Relaxed structures from a DFT study of these cases:
- MoCl5 adsorbed on a full inhibitor layer of butanethiol (bound by BuSH + OH* → C4H9S* + H2O; 4.1 per nm²) on amorphous MoO3 with 4.1 OH per nm² (a model of molybdenum's native oxide)
- the reaction [C4H9S]* + MoCl5 → Cl* + [C4H9S]MoCl4 at a full inhibitor layer of butanethiol (bound by BuSH + OH* → C4H9S* + H2O; 4.1 per nm²) on amorphous MoO3 with 4.1 OH per nm² (a model of molybdenum's native oxide)
- the reaction MoCl5 → MoCl4* + Cl* at a full inhibitor layer of butanethiol (bound by BuSH + OH* → C4H9S* + H2O; 4.1 per nm²) on amorphous MoO3 with 4.1 OH per nm² (a model of molybdenum's native oxide)
- MoCl5 adsorbed on a full inhibitor layer of butanethiol (bound by BuSH + OH* → C4H9S* + H2O; 4.1 per nm²), less one molecule per cell, on amorphous MoO3 with 4.1 OH per nm² (a model of molybdenum's native oxide)
- the reaction O-H* + MoCl5 → O-MoCl4* + HCl at a full inhibitor layer of butanethiol (bound by BuSH + OH* → C4H9S* + H2O; 4.1 per nm²), less one molecule per cell, on amorphous MoO3 with 4.1 OH per nm² (a model of molybdenum's native oxide)
- the reaction [C4H9S]* + MoCl5 → Cl* + [C4H9S]MoCl4 at a full inhibitor layer of butanethiol (bound by BuSH + OH* → C4H9S* + H2O; 4.1 per nm²), less one molecule per cell, on amorphous MoO3 with 4.1 OH per nm² (a model of molybdenum's native oxide)
- the reaction MoCl5 → MoCl4* + Cl* at a full inhibitor layer of butanethiol (bound by BuSH + OH* → C4H9S* + H2O; 4.1 per nm²), less one molecule per cell, on amorphous MoO3 with 4.1 OH per nm² (a model of molybdenum's native oxide)

They can include metastable forms and reference structures, such as a clean host or a free molecule. Learned potentials proposed many of the starting structures, and made any amorphous part.

A slab (C20Cl5H46Mo25O70S5, net moment 1 μB), relaxed in r2SCAN+rVV10 with the first 43 atoms held:
171
Lattice="13 0 0 -6.5 11.2583 0 0 0 30" pbc="T T F"
O -2.151 4.494 6
O -0.95 9.185 7.229
O 8.567 1.091 7.396
Mo -2.117 4.834 7.626
O -1.539 6.527 7.747
O 6.435 5.624 7.984
O 9.152 5.327 8.115
O -0.499 4.087 8.322
O 10.257 3.019 8.43
O 5.813 8.746 8.506
O 2.169 2.164 8.592
O 3.189 4.625 8.637
Mo -1.074 8.255 8.609
O 0.763 7.199 8.722
Mo 8.963 1.84 8.828
O 2.924 8.847 8.979
O 7.749 3.328 9.081
Mo 7.602 5.463 9.164
O -2.623 8.65 9.317
O 4.824 2.537 9.488
Mo 2.947 3.269 9.6
O 0.022 9.267 9.84
O 9.829 0.616 9.915
O -0.38 1.605 9.937
O 7.693 7.056 9.885
Mo 1.635 8.255 9.87
Mo -0.291 3.282 9.985
O -5.095 9.765 10.029
O 7.378 1.193 10.089
Mo 6.277 8.704 10.109
O -2.503 11.09 10.23
Mo 6.331 2.698 10.397
O 1.331 3.843 10.587
O 6.424 4.612 10.554
O -1.199 6.78 10.633
O 5.244 7.024 10.683
O 5.21 9.742 10.908
Mo -3.538 9.984 10.949
O 9.081 5.018 10.977
O -1.529 3.874 11.064
O 2.178 7.141 11.236
O 3.85 4.557 11.278
O 2.118 9.838 11.312
O 3.038 2.062 11.46
Mo 9.005 0.254 11.63
O 9.068 2.454 11.742
Mo 4.889 5.772 11.889
O -2.718 8.58 11.933
O 5.985 2.457 12.058
Mo 9.658 4.058 12.302
Mo -1.515 7.225 12.256
O -4.087 10.882 12.361
O 7.311 8.327 12.451
O 10.297 0.2 12.69
O 0.14 7.746 12.766
O 7.507 0.491 12.867
O 0.775 1.919 12.884
O -2.124 5.724 12.937
O 6.138 5.117 13.048
Mo 2.71 1.652 13.118
O 3.928 6.677 13.089
Mo 1.961 7.156 13.232
O 11.101 3.106 13.524
O 4.539 0.836 13.575
O 8.592 4.429 13.633
O 3.124 3.06 13.94
Mo 6.251 1.174 13.991
O 1.519 5.744 14.04
Mo -0.495 2.244 14.175
Mo 7.147 8.433 14.169
O -1.967 8.018 14.315
O 2.247 8.393 14.351
O 5.729 9.433 14.542
O 6.606 2.856 14.636
O 2.026 0.637 14.835
O 6.91 6.792 14.812
Mo 6.641 4.773 14.878
O 11.975 0.769 15.034
O -4.433 9.061 15.067
O 0.258 3.227 15.313
O 6.476 0.254 15.385
O 5.16 4.856 15.636
O 3.155 10.869 15.604
Mo -2.424 8.277 15.956
Mo 4.713 10.461 16.032
O -2.485 10.324 16.059
O 7.788 4.835 16.278
O -3.291 6.662 16.331
H 3.161 5.954 16.42
Mo -4.465 11.042 16.41
S 4.349 8.271 16.728
H 1.985 8.499 16.717
O 6.852 10.591 16.713
H -1.8 10.67 16.664
S 9.639 2.681 16.8
H 1.511 5.582 16.798
O -0.992 8.106 16.817
S -1.161 5.002 17.079
H 8.06 0.993 17.189
H 7.293 2.577 17.184
Mo 9.532 4.959 17.216
H 2.927 3.611 17.309
C 2.491 5.742 17.257
O 2.405 0.987 17.529
C 2.699 8.284 17.517
C 8.128 2.005 17.595
H 7.843 7.173 17.592
H -0.967 2.754 17.77
H 0.583 3.604 17.759
H 6.841 8.58 17.872
C 2.985 4.486 17.959
C -0.454 3.672 18.086
S -3.88 9.096 18.136
S 10.816 0.005 18.185
C 2.436 6.95 18.196
H 2.685 9.124 18.22
H 4.03 4.606 18.262
C 7.665 7.999 18.281
H 1.448 7.024 18.669
Cl -0.781 10.484 18.733
O 9.119 4.988 18.84
H 2.409 4.276 18.865
H 6.398 5.707 18.895
H 3.157 6.818 19.01
C 8.104 2.015 19.127
H 5.298 7.04 19.127
H 5.356 9.35 19.067
H 5.952 1.995 19.231
H 6.425 10.754 19.208
H 6.67 3.592 19.375
C 5.4 10.407 19.358
H 8.268 0.996 19.488
H 8.926 2.621 19.521
C -0.553 3.852 19.589
C 6.15 6.525 19.583
C 6.786 2.546 19.68
C 7.333 7.483 19.664
H -0.292 1.753 19.934
H -1.603 3.907 19.896
H -0.088 4.8 19.882
Cl -1.687 7.448 19.859
H 1.195 2.662 19.989
H 8.193 6.969 20.099
C 0.144 2.691 20.294
H 7.097 8.315 20.332
Mo -2.263 9.59 20.339
Cl 3.11 0.303 20.357
H 2.829 10.182 20.42
C 4.913 10.589 20.789
H 4.911 5.284 20.862
C 5.757 5.97 20.943
H 3.773 8.771 20.864
H 11.285 0.395 21.015
C 3.623 9.834 21.09
C 6.725 2.427 21.195
H 6.588 5.426 21.397
H 6.822 1.383 21.501
H 5.711 10.231 21.451
H 5.78 2.804 21.59
H 5.475 6.775 21.627
H 7.534 2.992 21.665
C 0.039 2.768 21.809
Cl -0.68 9.975 21.914
Cl -3.714 8.855 21.993
H -1.006 2.764 22.132
H 0.496 3.685 22.187
H 0.541 1.924 22.284
C 3.179 10.001 22.536
H 2.271 9.432 22.74
H 2.971 11.05 22.76
H 3.953 9.66 23.227

A slab (C20H46Mo24O70S5), relaxed in r2SCAN+rVV10 with the first 43 atoms held:
165
Lattice="13 0 0 -6.5 11.2583 0 0 0 30" pbc="T T F"
O -2.151 4.494 6
O -0.95 9.185 7.229
O 8.567 1.091 7.396
Mo -2.117 4.834 7.626
O -1.539 6.527 7.747
O 6.435 5.624 7.984
O 9.152 5.327 8.115
O -0.499 4.087 8.322
O 10.257 3.019 8.43
O 5.813 8.746 8.506
O 2.169 2.164 8.592
O 3.189 4.625 8.637
Mo -1.074 8.255 8.609
O 0.763 7.199 8.722
Mo 8.963 1.84 8.828
O 2.924 8.847 8.979
O 7.749 3.328 9.081
Mo 7.602 5.463 9.164
O -2.623 8.65 9.317
O 4.824 2.537 9.488
Mo 2.947 3.269 9.6
O 0.022 9.267 9.84
O 9.829 0.616 9.915
O -0.38 1.605 9.937
O 7.693 7.056 9.885
Mo 1.635 8.255 9.87
Mo -0.291 3.282 9.985
O -5.095 9.765 10.029
O 7.378 1.193 10.089
Mo 6.277 8.704 10.109
O -2.503 11.09 10.23
Mo 6.331 2.698 10.397
O 1.331 3.843 10.587
O 6.424 4.612 10.554
O -1.199 6.78 10.633
O 5.244 7.024 10.683
O 5.21 9.742 10.908
Mo -3.538 9.984 10.949
O 9.081 5.018 10.977
O -1.529 3.874 11.064
O 2.178 7.141 11.236
O 3.85 4.557 11.278
O 2.118 9.838 11.312
O 3.018 2.062 11.46
Mo 9.017 0.251 11.628
O 9.08 2.451 11.734
Mo 4.893 5.769 11.89
O -2.707 8.592 11.949
O 5.988 2.45 12.058
Mo 9.667 4.055 12.294
Mo -1.509 7.234 12.258
O -4.105 10.889 12.349
O 7.294 8.286 12.373
O 10.309 0.191 12.684
O 0.151 7.741 12.758
O 7.526 0.49 12.884
O 0.778 1.937 12.943
O -2.137 5.742 12.945
Mo 2.704 1.66 13.126
O 6.126 5.102 13.056
O 3.928 6.672 13.092
Mo 1.959 7.118 13.233
O 4.548 0.821 13.498
O 11.105 3.114 13.531
O 8.594 4.413 13.622
O 3.17 3.063 13.93
Mo 6.237 1.184 13.953
O 1.501 5.68 13.987
Mo 7.16 8.403 14.097
Mo -0.513 2.243 14.217
O -1.892 8.054 14.362
O 2.223 8.317 14.398
O 5.726 9.387 14.496
O 6.609 2.84 14.604
O 6.984 6.757 14.801
O 2.146 0.643 14.87
Mo 6.704 4.786 14.881
O -4.423 9.069 14.889
O 11.976 0.728 15.007
O 6.358 0.241 15.373
O 0.209 3.195 15.403
O 3.186 10.776 15.566
O 5.242 4.839 15.679
H -1.644 10.811 15.856
Mo -2.307 8.27 16.026
Mo 4.752 10.389 15.992
O -2.438 10.294 16.128
O 7.881 4.778 16.259
O -3.19 6.632 16.343
H 3.214 5.867 16.37
Mo -4.431 11.01 16.436
O 6.875 10.537 16.646
H 7.491 2.303 16.675
S 4.431 8.195 16.718
S 9.82 2.7 16.783
H 1.575 5.509 16.811
H 2.063 8.387 16.768
O -0.87 8.056 16.87
H 8.412 0.855 17.032
H 2.979 3.503 17.209
S -1.086 5.024 17.234
Mo 9.6 4.964 17.243
C 2.577 5.641 17.229
C 8.268 1.895 17.323
C 2.804 8.172 17.543
O 2.336 0.934 17.605
H 7.86 7.056 17.657
H 6.861 8.479 17.836
H -0.87 2.76 17.857
C 3.083 4.361 17.875
H 0.648 3.651 17.99
S -3.839 9.044 17.973
H 4.143 4.461 18.129
S 4.335 11.208 18.147
C -0.413 3.681 18.241
C 2.587 6.821 18.203
C 7.73 7.968 18.242
H 2.799 9 18.26
H 5.763 2.2 18.422
H 6.604 3.735 18.44
H 1.635 6.872 18.746
C 7.876 2.044 18.795
H 2.549 4.136 18.804
C 6.541 2.766 18.948
O 9.114 4.984 18.851
H 3.366 6.667 18.958
H 5.457 9.338 19.017
H 6.467 10.781 19.15
H 7.811 1.048 19.244
C 5.458 10.394 19.309
H 8.65 2.581 19.351
H 6.537 5.777 19.476
H 5.471 7.163 19.457
C -0.637 3.811 19.735
C 7.55 7.656 19.72
H -1.71 3.771 19.954
C 6.351 6.743 19.957
H -0.212 1.735 20.054
H -0.282 4.787 20.083
H 8.455 7.185 20.114
H 1.167 2.776 20.292
H 7.419 8.592 20.274
C 6.145 2.966 20.401
H 2.893 10.162 20.422
C 0.092 2.696 20.48
H 5.183 3.476 20.483
C 4.983 10.55 20.747
H 3.841 8.729 20.777
H 6.059 2.008 20.92
H 6.891 3.567 20.928
H 11.346 0.35 20.991
C 3.703 9.782 21.053
C 6.06 6.545 21.437
H 5.788 10.188 21.398
H 5.198 5.894 21.592
H 6.914 6.095 21.947
H 5.85 7.501 21.925
C -0.182 2.716 21.976
H -1.251 2.615 22.181
H 0.149 3.656 22.422
H 0.335 1.903 22.488
C 3.304 9.885 22.518
H 2.384 9.336 22.721
H 3.141 10.927 22.805
H 4.085 9.482 23.167

A slab (C20H46Mo24O70S5), relaxed in r2SCAN+rVV10 with the first 43 atoms held:
165
Lattice="13 0 0 -6.5 11.2583 0 0 0 30" pbc="T T F"
O -2.151 4.494 6
O -0.95 9.185 7.229
O 8.567 1.091 7.396
Mo -2.117 4.834 7.626
O -1.539 6.527 7.747
O 6.435 5.624 7.984
O 9.152 5.327 8.115
O -0.499 4.087 8.322
O 10.257 3.019 8.43
O 5.813 8.746 8.506
O 2.169 2.164 8.592
O 3.189 4.625 8.637
Mo -1.074 8.255 8.609
O 0.763 7.199 8.722
Mo 8.963 1.84 8.828
O 2.924 8.847 8.979
O 7.749 3.328 9.081
Mo 7.602 5.463 9.164
O -2.623 8.65 9.317
O 4.824 2.537 9.488
Mo 2.947 3.269 9.6
O 0.022 9.267 9.84
O 9.829 0.616 9.915
O -0.38 1.605 9.937
O 7.693 7.056 9.885
Mo 1.635 8.255 9.87
Mo -0.291 3.282 9.985
O -5.095 9.765 10.029
O 7.378 1.193 10.089
Mo 6.277 8.704 10.109
O -2.503 11.09 10.23
Mo 6.331 2.698 10.397
O 1.331 3.843 10.587
O 6.424 4.612 10.554
O -1.199 6.78 10.633
O 5.244 7.024 10.683
O 5.21 9.742 10.908
Mo -3.538 9.984 10.949
O 9.081 5.018 10.977
O -1.529 3.874 11.064
O 2.178 7.141 11.236
O 3.85 4.557 11.278
O 2.118 9.838 11.312
O 3.016 2.062 11.46
Mo 9.015 0.251 11.627
O 9.08 2.452 11.734
Mo 4.894 5.769 11.891
O -2.71 8.591 11.95
O 5.984 2.449 12.057
Mo 9.668 4.055 12.294
Mo -1.508 7.237 12.257
O -4.107 10.888 12.348
O 7.292 8.287 12.376
O 10.308 0.193 12.684
O 0.152 7.745 12.754
O 7.523 0.49 12.879
O 0.773 1.931 12.939
O -2.138 5.749 12.949
Mo 2.701 1.66 13.126
O 6.124 5.105 13.062
O 3.929 6.675 13.092
Mo 1.964 7.136 13.231
O 4.541 0.821 13.496
O 11.104 3.119 13.533
O 8.594 4.413 13.622
Mo 6.232 1.184 13.947
O 3.162 3.064 13.929
O 1.506 5.715 14.019
Mo 7.16 8.405 14.1
Mo -0.515 2.24 14.214
O -1.877 8.081 14.365
O 2.23 8.362 14.367
O 5.721 9.381 14.5
O 6.604 2.841 14.593
O 7 6.756 14.806
O 2.143 0.647 14.876
Mo 6.721 4.788 14.885
O -4.424 9.078 14.887
O 11.968 0.726 15.002
O 6.355 0.243 15.367
O 0.215 3.185 15.4
O 3.174 10.799 15.56
O 5.265 4.838 15.695
H -1.653 10.824 15.871
Mo -2.298 8.283 16.028
Mo 4.733 10.389 15.986
O -2.442 10.304 16.149
O 7.906 4.769 16.261
O -3.164 6.631 16.32
H 3.244 5.833 16.393
Mo -4.442 11.011 16.44
H 7.535 2.294 16.519
O 6.86 10.547 16.644
S 4.381 8.189 16.679
H 2.014 8.354 16.716
H 1.608 5.435 16.803
S 9.832 2.698 16.855
O -0.865 8.07 16.88
H 8.387 0.868 17.087
S -1.061 5.013 17.225
Mo 9.626 4.98 17.247
C 2.594 5.612 17.243
C 8.227 1.931 17.277
H 3.05 3.485 17.293
H 7.832 7.065 17.49
C 2.752 8.159 17.499
O 2.331 0.927 17.617
H 6.828 8.472 17.739
H -0.832 2.753 17.844
H 5.638 1.887 17.937
C 3.123 4.364 17.935
H 0.673 3.657 18.01
S -3.876 9.022 17.963
C 7.686 7.934 18.133
C -0.392 3.676 18.243
H 4.175 4.497 18.204
C 2.54 6.818 18.183
H 2.731 8.999 18.203
S 4.314 11.176 18.151
H 6.364 0.423 18.568
C 6.269 1.5 18.747
C 7.646 2.16 18.657
H 1.567 6.864 18.687
H 7.545 3.23 18.858
H 2.578 4.15 18.861
O 9.155 5.05 18.855
H 6.543 5.634 19.047
H 3.291 6.702 18.972
H 5.391 9.268 18.994
H 6.436 10.685 19.146
H 5.41 6.955 19.186
C 5.418 10.32 19.301
H 8.318 1.755 19.423
C 7.45 7.508 19.575
C -0.644 3.789 19.733
C 6.297 6.513 19.653
H -1.721 3.752 19.93
H -0.248 1.704 20.033
H 8.356 7.058 19.987
H 4.594 1.294 20.107
C 5.584 1.754 20.081
H -0.289 4.757 20.101
H 7.23 8.389 20.188
H 1.141 2.725 20.302
H 5.459 2.826 20.256
H 2.85 10.131 20.403
C 0.062 2.657 20.474
H 3.765 8.675 20.75
C 4.947 10.468 20.741
H 6.169 1.348 20.911
H 11.338 0.268 20.999
C 3.648 9.727 21.035
H 5.133 5.398 21.108
C 5.978 6.089 21.078
H 5.743 10.077 21.387
H 6.835 5.592 21.539
H 5.723 6.954 21.698
C -0.233 2.663 21.967
H -1.306 2.572 22.156
H 0.103 3.594 22.429
H 0.268 1.838 22.477
C 3.243 9.827 22.499
H 2.31 9.296 22.692
H 3.101 10.87 22.794
H 4.011 9.402 23.149

A slab (C20Cl4H45Mo25O70S5, net moment 1 μB), relaxed in r2SCAN+rVV10 with the first 43 atoms held:
169
Lattice="13 0 0 -6.5 11.2583 0 0 0 30" pbc="T T F"
O -2.151 4.494 6
O -0.95 9.185 7.229
O 8.567 1.091 7.396
Mo -2.117 4.834 7.626
O -1.539 6.527 7.747
O 6.435 5.624 7.984
O 9.152 5.327 8.115
O -0.499 4.087 8.322
O 10.257 3.019 8.43
O 5.813 8.746 8.506
O 2.169 2.164 8.592
O 3.189 4.625 8.637
Mo -1.074 8.255 8.609
O 0.763 7.199 8.722
Mo 8.963 1.84 8.828
O 2.924 8.847 8.979
O 7.749 3.328 9.081
Mo 7.602 5.463 9.164
O -2.623 8.65 9.317
O 4.824 2.537 9.488
Mo 2.947 3.269 9.6
O 0.022 9.267 9.84
O 9.829 0.616 9.915
O -0.38 1.605 9.937
O 7.693 7.056 9.885
Mo 1.635 8.255 9.87
Mo -0.291 3.282 9.985
O -5.095 9.765 10.029
O 7.378 1.193 10.089
Mo 6.277 8.704 10.109
O -2.503 11.09 10.23
Mo 6.331 2.698 10.397
O 1.331 3.843 10.587
O 6.424 4.612 10.554
O -1.199 6.78 10.633
O 5.244 7.024 10.683
O 5.21 9.742 10.908
Mo -3.538 9.984 10.949
O 9.081 5.018 10.977
O -1.529 3.874 11.064
O 2.178 7.141 11.236
O 3.85 4.557 11.278
O 2.118 9.838 11.312
O 3.021 2.058 11.484
Mo 8.994 0.251 11.624
O 9.083 2.461 11.731
Mo 4.897 5.764 11.885
O -2.672 8.627 12.022
O 5.989 2.461 12.057
Mo -1.484 7.254 12.248
Mo 9.68 4.052 12.284
O 7.347 8.256 12.26
O -4.11 10.885 12.345
O 10.29 0.196 12.674
O 0.17 7.732 12.774
O 7.513 0.501 12.868
O 0.822 2.049 13.007
O 6.144 5.106 13.038
O -2.163 5.817 12.983
O 3.923 6.648 13.1
Mo 2.764 1.711 13.178
Mo 1.945 7 13.24
O 11.121 3.182 13.526
O 4.552 0.82 13.579
O 8.604 4.418 13.61
O 1.442 5.492 13.808
O 3.266 3.141 13.901
Mo 6.263 1.177 14.007
Mo 7.229 8.425 13.973
Mo -0.529 2.266 14.227
O 5.832 9.446 14.313
O -1.693 8.283 14.541
O 6.629 2.866 14.635
O 2.146 8.048 14.553
O 7.05 6.813 14.666
O 11.876 0.695 14.818
Mo 6.776 4.783 14.836
O -4.275 9.025 14.791
O 2.127 0.769 14.906
O 6.506 0.261 15.39
O 0.068 3.108 15.559
O 3.133 10.652 15.562
O 5.345 4.947 15.675
H 3.081 5.654 15.941
Mo -2.656 8.632 15.908
Mo 4.753 10.38 15.881
O 7.987 4.907 16.181
O -2.644 10.433 16.191
O -3.23 6.889 16.309
S 4.707 8.097 16.351
H 2.229 3.366 16.548
O 6.793 10.661 16.531
Mo -4.516 11.19 16.521
H 7.568 2.56 16.729
S 9.897 2.877 16.954
H 3.908 3.598 17.032
C 2.753 5.423 16.958
H 1.703 5.739 17.003
H 8.396 1.098 17.223
C 2.883 3.934 17.206
Mo 9.64 5.191 17.229
S -1.058 5.3 17.217
H 2.525 8.049 17.311
O -1.188 8.45 17.335
C 8.289 2.161 17.443
O 2.102 1.117 17.705
C 3.51 7.734 17.66
H 7.505 7.215 17.814
H -0.497 3.184 18.04
H 4.594 5.892 17.969
C 3.556 6.241 17.952
S -4.142 9.182 18.004
S 4.31 11.203 17.993
H 6.535 8.651 18.079
H 2.634 3.668 18.238
H 5.743 2.409 18.344
H 6.469 4.007 18.384
C 7.438 8.134 18.405
C -0.415 4.182 18.491
H 0.645 4.439 18.537
H 3.768 8.358 18.521
Cl 1.292 10.13 18.599
H -0.172 0.922 18.785
O 9.124 5.307 18.816
C 7.824 2.412 18.879
C 6.435 3.043 18.91
Mo -0.622 8.909 18.921
H 3.166 6.084 18.964
H 6.336 10.443 19.046
C 12.221 0.08 19.125
H 7.803 1.457 19.412
H 8.526 3.057 19.414
Cl -1.578 10.949 19.392
H 6.316 5.992 19.724
Cl 0.819 7.241 19.652
H -2 3.699 19.863
C -1.052 4.245 19.867
C 7.405 7.833 19.898
H 5.294 7.397 19.951
H -1.282 5.281 20.129
H 8.34 7.352 20.193
C 5.914 3.235 20.324
H 4.937 3.724 20.325
C 6.234 6.936 20.274
H 3.585 10.116 20.44
C 11.697 0.28 20.541
Cl -2.027 8.059 20.546
H 7.355 8.775 20.456
H 11.061 1.173 20.574
H 0.223 2.665 20.6
H 5.808 2.272 20.83
C -0.107 3.661 20.913
H 6.599 3.85 20.914
H 0.795 4.281 20.953
H 5.089 9.46 21.06
C 4.437 10.34 21.092
H 12.561 0.492 21.181
C 6.185 6.66 21.77
H 5.351 6.007 22.028
H 7.106 6.178 22.106
H -1.641 2.962 22.281
C -0.75 3.595 22.291
H 6.074 7.588 22.336
C 3.942 10.571 22.512
H 9.763 0.167 22.552
H -1.056 4.59 22.621
H 3.405 9.701 22.891
H -0.062 3.19 23.034
H 4.774 10.775 23.191

A slab (C20H46Mo24O70S5), relaxed in r2SCAN+rVV10 with the first 43 atoms held:
165
Lattice="13 0 0 -6.5 11.2583 0 0 0 30" pbc="T T F"
O -2.151 4.494 6
O -0.95 9.185 7.229
O 8.567 1.091 7.396
Mo -2.117 4.834 7.626
O -1.539 6.527 7.747
O 6.435 5.624 7.984
O 9.152 5.327 8.115
O -0.499 4.087 8.322
O 10.257 3.019 8.43
O 5.813 8.746 8.506
O 2.169 2.164 8.592
O 3.189 4.625 8.637
Mo -1.074 8.255 8.609
O 0.763 7.199 8.722
Mo 8.963 1.84 8.828
O 2.924 8.847 8.979
O 7.749 3.328 9.081
Mo 7.602 5.463 9.164
O -2.623 8.65 9.317
O 4.824 2.537 9.488
Mo 2.947 3.269 9.6
O 0.022 9.267 9.84
O 9.829 0.616 9.915
O -0.38 1.605 9.937
O 7.693 7.056 9.885
Mo 1.635 8.255 9.87
Mo -0.291 3.282 9.985
O -5.095 9.765 10.029
O 7.378 1.193 10.089
Mo 6.277 8.704 10.109
O -2.503 11.09 10.23
Mo 6.331 2.698 10.397
O 1.331 3.843 10.587
O 6.424 4.612 10.554
O -1.199 6.78 10.633
O 5.244 7.024 10.683
O 5.21 9.742 10.908
Mo -3.538 9.984 10.949
O 9.081 5.018 10.977
O -1.529 3.874 11.064
O 2.178 7.141 11.236
O 3.85 4.557 11.278
O 2.118 9.838 11.312
O 3.001 2.063 11.454
Mo 9.018 0.249 11.626
O 9.09 2.449 11.726
Mo 4.894 5.768 11.892
O -2.685 8.607 11.964
O 5.985 2.454 12.057
Mo 9.669 4.053 12.29
Mo -1.506 7.232 12.259
O -4.114 10.896 12.341
O 7.349 8.288 12.361
O 10.305 0.185 12.689
O 0.154 7.732 12.764
O 7.529 0.499 12.875
O -2.142 5.739 12.94
O 0.788 1.967 13.021
Mo 2.713 1.674 13.128
O 6.133 5.115 13.052
O 3.919 6.659 13.098
Mo 1.943 7.048 13.235
O 4.549 0.803 13.462
O 11.096 3.108 13.551
O 8.585 4.39 13.616
Mo 6.226 1.184 13.934
O 3.222 3.072 13.913
O 1.464 5.562 13.875
Mo 7.223 8.392 14.087
Mo -0.548 2.222 14.264
O -1.878 8.012 14.395
O 2.176 8.158 14.493
O 5.781 9.362 14.482
O 6.578 2.841 14.59
O 7.077 6.74 14.783
O 2.219 0.652 14.876
Mo 6.74 4.784 14.872
O -4.376 9.075 14.895
O 11.924 0.663 14.956
O 6.352 0.235 15.35
O 0.105 3.122 15.529
O 5.286 4.882 15.68
O 3.197 10.616 15.71
H -1.59 10.78 15.86
Mo 4.813 10.326 16.014
Mo -2.283 8.241 16.059
O -2.388 10.269 16.144
O 7.92 4.732 16.246
H 3.147 5.827 16.158
H 7.561 2.249 16.444
O -3.172 6.605 16.401
Mo -4.366 11.009 16.432
O -6.072 10.567 16.616
H 2.524 3.45 16.711
H 1.498 5.697 16.707
S 4.582 8.094 16.659
S 9.819 2.679 16.944
O -0.846 8.028 16.9
C 2.537 5.596 17.035
H 2.242 8.371 16.996
H 8.387 0.835 17.08
C 8.198 1.897 17.251
Mo 9.573 4.964 17.326
C 2.835 4.169 17.469
S -1.115 5.011 17.516
O 2.398 0.927 17.61
H 3.907 4.037 17.636
C 3.052 8.026 17.646
H 5.565 1.849 17.724
H 7.778 7.147 17.665
H 6.859 8.611 17.929
S -3.81 9.059 17.998
H 0.334 3.258 18.065
C 2.831 6.606 18.141
S 4.425 11.229 18.135
C 7.717 8.045 18.285
H 6.246 0.389 18.411
H 2.333 3.913 18.407
H 3.169 8.747 18.464
C 6.137 1.466 18.578
C 7.516 2.129 18.584
C -0.513 3.681 18.608
H 0.094 0.761 18.729
H -1.305 2.93 18.665
H 3.711 6.284 18.709
H 7.398 3.2 18.771
O 8.96 5.047 18.885
H 1.997 6.637 18.853
H 6.409 10.316 19.121
C 12.416 0.029 19.172
H 6.278 6.024 19.284
H 8.131 1.73 19.399
H 5.418 7.496 19.689
H 4.368 1.264 19.81
C 7.556 7.686 19.754
C 5.356 1.723 19.859
H 0.667 4.926 19.91
H 5.218 2.796 20.02
C -0.107 4.156 19.994
C 6.28 6.879 19.97
H 8.421 7.113 20.096
H -1.704 5.546 20.354
H 7.526 8.601 20.357
H 0.368 3.303 20.495
C 12.048 0.381 20.606
H 11.49 1.325 20.628
H 5.879 1.319 20.729
C -1.262 4.672 20.842
H 3.824 10.367 20.768
H -2.054 3.914 20.876
H -0.015 0.562 21.146
H 5.322 9.615 21.282
C 4.753 10.552 21.318
C 6.13 6.392 21.403
H 5.2 5.838 21.541
H 6.958 5.732 21.674
H 6.129 7.228 22.107
H -0.047 5.802 22.235
C -0.822 5.032 22.253
H 10.347 0.575 22.811
H -0.411 4.162 22.772
H -1.654 5.412 22.847
C 4.436 10.914 22.761
H 3.867 10.126 23.255
H 5.351 11.077 23.335
